Relaxed surfaces of Cs3Pt2Hg7 (I4/mmm)

Miller indices refer to the conventional cell with roughly a = 5.3 Å, c = 29.1 Å. A slab's termination, or an adsorbate's site, needn't be the most stable one. Unless it was free, the lattice is the bulk crystal's, which may come from another functional.

A (217) slab (27 Cs, 63 Hg and 18 Pt atoms), relaxed in r2SCAN+rVV10 with the first 31 atoms held:
108
Lattice="11.9106 0 0 1.1911 16.8285 0 0 0 36.1983" pbc="T T F"
Hg 8.337 0.635 15.593
Hg 4.764 10.018 15.726
Pt 10.72 9.996 15.739
Cs 7.146 7.081 16.03
Hg 9.529 4.144 16.334
Pt 3.573 4.166 16.321
Hg 5.955 13.527 16.467
Cs 11.911 1.226 16.627
Hg 8.337 10.608 16.761
Hg 10.72 7.671 17.065
Hg 1.191 4.734 17.368
Cs 9.529 14.117 17.502
Hg 3.573 1.815 17.662
Pt 5.955 11.176 17.808
Hg 11.911 11.198 17.795
Cs 2.382 8.261 18.099
Hg 4.764 5.325 18.403
Pt 10.72 5.347 18.39
Hg 1.191 14.707 18.536
Cs 7.146 2.406 18.696
Hg 3.573 11.788 18.83
Hg 5.955 8.851 19.134
Hg 8.337 5.915 19.438
Cs 4.764 15.297 19.571
Hg 10.72 2.995 19.731
Pt 1.191 12.356 19.877
Hg 7.146 12.378 19.864
Cs 9.529 9.442 20.168
Pt 5.955 6.527 20.46
Hg 11.911 6.505 20.472
Hg 8.337 15.888 20.605
Hg 0.893 8.23 8.117
Cs 10.109 4.127 8.222
Hg 3.31 5.015 8.611
Hg 5.914 3.562 8.796
Cs 4.611 8.666 8.975
Hg 8.582 0.946 9.452
Hg 7.205 6.028 9.778
Pt 1.199 6.171 9.856
Pt 5.973 1.164 10.003
Hg 7.99 9.887 10.16
Hg 11.382 0.914 10.303
Cs 3.418 14.773 10.328
Hg 0.995 3.643 10.622
Hg 10.66 6.921 10.571
Hg 3.528 1.28 11.02
Cs 11.661 10.422 11.054
Hg 7.018 15.522 11.139
Pt 8.329 7.628 11.642
Hg 2.316 7.748 11.642
Cs 4.537 4.68 12.029
Hg 3.384 11.064 12.058
Hg 7.183 1.926 12.204
Pt 1.207 1.558 12.292
Cs 10.557 15.629 12.504
Hg 5.932 8.268 12.605
Hg 8.331 5.141 12.697
Hg 10.699 2.258 13.243
Cs 6.989 11.848 13.22
Pt 3.575 8.874 13.665
Hg 9.512 8.865 13.668
Hg 2.303 16.075 13.668
Cs 11.901 5.759 13.842
Hg 10.653 12.236 14.242
Hg 2.362 2.834 14.34
Pt 8.362 2.994 14.29
Cs 4.749 0.035 14.474
Hg 1.138 9.388 14.613
Hg 3.544 6.548 15.051
Hg 5.973 3.563 15.335
Cs 2.354 12.779 15.42
Cs 2.443 3.74 20.858
Hg 10.764 12.947 20.955
Hg 1.192 10.09 21.293
Hg 3.634 7.146 21.586
Pt 8.349 13.508 21.878
Hg 2.434 13.62 21.872
Cs 12.005 16.48 21.966
Hg 6.029 4.414 22.164
Hg 7.209 7.638 22.532
Pt 1.189 7.678 22.487
Cs 4.936 10.762 22.477
Hg 2.643 0.446 22.734
Cs 9.788 4.926 22.995
Hg 6.062 14.268 22.968
Hg 8.649 11.405 23.494
Hg 10.836 8.454 23.626
Cs 6.481 0.962 23.917
Hg 9.466 14.629 23.939
Pt 3.648 14.834 23.919
Hg 1.611 5.687 24.281
Hg 2.348 8.999 24.42
Pt 8.379 8.943 24.538
Cs 12.48 12.354 24.83
Hg 10.164 1.693 25.028
Hg 1.643 15.826 25.387
Cs 5.179 6.82 25.451
Pt 10.936 15.939 25.601
Hg 4.356 12.937 25.744
Hg 6.472 10.263 25.942
Cs 1.827 2.318 26.036
Hg 5.101 16.005 25.958
Pt 3.823 10.355 26.057
Hg 9.091 6.844 26.153
Hg 9.636 10.467 26.483
Cs 8.061 13.871 27.162
Cs 12.465 8.262 27.393
Hg 4.158 9.161 28.46

A (110) slab (9 Cs, 21 Hg and 6 Pt atoms), relaxed in r2SCAN+rVV10 with the first 12 atoms held:
36
Lattice="7.5329 0 0 -3.7665 14.6179 0 0 0 25.7962" pbc="T T F"
Hg 0 0 11.956
Cs 3.766 0 11.956
Pt 0 2.676 11.956
Hg 0 5.383 11.956
Cs 3.766 5.382 11.956
Cs 0 9.236 11.956
Hg 3.766 9.235 11.956
Pt 3.766 11.942 11.956
Hg 1.883 2.702 13.84
Hg 5.65 2.702 13.84
Hg -1.883 11.916 13.84
Hg 1.883 11.916 13.84
Hg 3.766 0 7.536
Cs 0 5.42 7.947
Cs 3.766 9.198 7.947
Cs 0 0 7.976
Hg 3.767 5.183 8.182
Hg 0 9.435 8.182
Pt 3.766 2.513 8.353
Pt 0 12.105 8.353
Hg 1.743 2.797 9.971
Hg 5.789 2.796 9.971
Hg -2.023 11.822 9.971
Hg 2.023 11.821 9.971
Cs 0 0 15.574
Pt 3.766 2.632 15.749
Hg 3.767 5.321 15.693
Cs 0 5.546 15.681
Cs 3.766 9.072 15.681
Hg -0.001 9.297 15.693
Pt 0 11.986 15.749
Hg 3.766 0 16.215
Hg 1.54 2.711 17.305
Hg 5.993 2.711 17.305
Hg -2.226 11.907 17.305
Hg 2.226 11.907 17.305

A (316) slab (21 Cs, 49 Hg and 14 Pt atoms), relaxed in r2SCAN+rVV10 with the first 36 atoms held:
84
Lattice="16.8442 0 0 -6.7377 15.4667 0 0 0 29.4492" pbc="T T F"
Pt -1.684 15.139 12.415
Hg 5.895 5.58 13.046
Hg 14.318 5.58 13.046
Cs 3.369 8.389 12.966
Hg 11.791 8.389 12.966
Hg 0 2.752 13.133
Cs 8.422 2.752 13.133
Hg -4.211 15.39 13.219
Hg 4.211 15.39 13.219
Hg -1.684 12.581 13.299
Cs 6.738 12.581 13.299
Pt 11.791 5.831 13.85
Pt 0 0.222 14.007
Hg 0.842 6.131 14.638
Hg 9.264 6.131 14.638
Cs -1.684 8.939 14.558
Hg 6.738 8.94 14.558
Cs 3.369 3.302 14.725
Hg 11.791 3.302 14.725
Hg 5.895 0.473 14.811
Hg 14.318 0.473 14.811
Cs 1.684 13.132 14.891
Hg 10.107 13.131 14.891
Pt 6.738 6.382 15.442
Pt 11.791 0.773 15.599
Hg 1.684 9.49 16.15
Hg 4.211 6.681 16.23
Hg 12.633 6.681 16.23
Cs 10.107 9.489 16.15
Hg 6.738 3.852 16.317
Cs 15.16 3.852 16.317
Hg 0.842 1.024 16.403
Hg 9.264 1.024 16.403
Cs -3.369 13.682 16.483
Hg 5.053 13.681 16.483
Pt 1.684 6.932 17.034
Hg 11.847 3.471 7.529
Hg 9.886 6.045 8.005
Hg 9.187 1.192 9.206
Cs 13.494 6.489 9.409
Pt 9.949 3.74 9.492
Hg 7.294 3.922 9.614
Cs 1.976 1.785 9.689
Hg 4.831 7.151 9.7
Cs 0.294 11.57 9.894
Hg -2.463 14.187 9.968
Hg -1.057 3.791 10.223
Cs 12.853 1.435 10.493
Pt 5.001 4.654 10.736
Pt 3.268 14.734 10.881
Cs 8.407 7.325 11.105
Hg 5.211 2.065 11.247
Hg -0.134 7.797 11.224
Hg 2.489 5.073 11.396
Hg 0.705 14.908 11.364
Hg 11.134 4.816 11.537
Hg 9.308 15.013 11.486
Cs -5.041 12.142 11.698
Hg 3.451 12.178 11.693
Pt -0.011 5.296 12.25
Pt 6.749 1.307 17.199
Hg -3.451 9.892 17.756
Cs 5.041 9.928 17.751
Hg 12.448 1.788 17.912
Hg 7.537 7.057 17.963
Hg 4.249 1.531 18.053
Hg -0.705 7.163 18.085
Hg 1.527 4.539 18.202
Hg 0.134 14.274 18.226
Cs 8.438 14.746 18.344
Pt 13.577 7.336 18.569
Pt 1.737 1.95 18.713
Cs 10.729 5.169 18.956
Hg 7.794 2.813 19.226
Hg 2.463 7.884 19.481
Cs -0.294 10.501 19.555
Hg -4.831 14.919 19.749
Hg -0.556 2.682 19.835
Cs 4.762 4.819 19.76
Cs 10.088 0.115 20.04
Pt 13.633 2.864 19.957
Hg 14.395 5.412 20.244
Hg 13.696 0.559 21.444
Hg 11.735 3.132 21.921

A (301) slab (18 Cs, 42 Hg and 12 Pt atoms), relaxed in r2SCAN+rVV10 with the first 28 atoms held:
72
Lattice="5.3266 0 0 -2.6633 43.9346 0 0 0 26.8498" pbc="T T F"
Cs 2.663 9.057 11.408
Hg 0 11.733 11.571
Cs 2.663 14.43 11.735
Hg 0 17.126 11.898
Cs 2.663 19.802 12.061
Hg 2.663 23.648 12.294
Hg 0 26.324 12.457
Pt 2.663 26.349 12.458
Hg 2.663 29.021 12.621
Hg 0 31.717 12.784
Pt 2.663 31.692 12.783
Hg 2.663 34.394 12.947
Cs 2.663 38.24 13.181
Hg 0 40.915 13.343
Cs 2.663 43.612 13.507
Hg 2.663 2.374 13.671
Cs 0 5.049 13.833
Hg 0 8.895 14.067
Pt 0 11.597 14.231
Hg 2.663 11.571 14.229
Hg 0 14.268 14.393
Pt 0 16.939 14.555
Hg 2.663 16.965 14.557
Hg 0 19.641 14.719
Cs 0 23.487 14.953
Hg 2.663 26.163 15.115
Cs 0 28.859 15.279
Hg 2.663 31.556 15.443
Cs 2.663 43.613 8.078
Hg 2.663 2.495 8.264
Cs 0 5.319 8.483
Hg 0 14.591 8.463
Hg 0 9.301 8.723
Hg 2.663 11.997 8.802
Pt 0 11.993 8.966
Hg 2.663 17.144 9.12
Pt 0 17.106 9.281
Hg 0 19.805 9.383
Cs 0 23.765 9.596
Hg 2.663 26.455 9.731
Cs 0 29.182 9.878
Hg 2.663 31.915 10.064
Cs 0 34.588 10.283
Hg 0 38.541 10.43
Hg 2.663 41.056 10.64
Hg 0 43.852 10.596
Pt 0 41.217 10.712
Hg 0 2.531 10.942
Pt 2.663 2.563 10.996
Hg 2.663 5.255 11.162
Cs 0 34.133 15.811
Hg 0 38.05 15.862
Pt 0 40.747 15.998
Hg 2.663 40.785 16.081
Pt 2.663 2.029 16.269
Hg 0 2.059 16.446
Hg 2.663 4.72 16.51
Hg 0 43.342 16.664
Cs 2.663 8.675 16.76
Hg 0 11.351 16.948
Cs 2.663 14.079 17.144
Hg 0 16.797 17.28
Cs 2.663 19.482 17.431
Hg 2.663 23.414 17.628
Pt 2.663 26.11 17.731
Hg 0 26.09 17.89
Pt 2.663 31.201 18.039
Hg 0 31.171 18.245
Hg 2.663 33.872 18.451
Hg 2.663 28.613 18.58
Cs 2.663 37.868 18.598
Hg 0 40.489 18.725
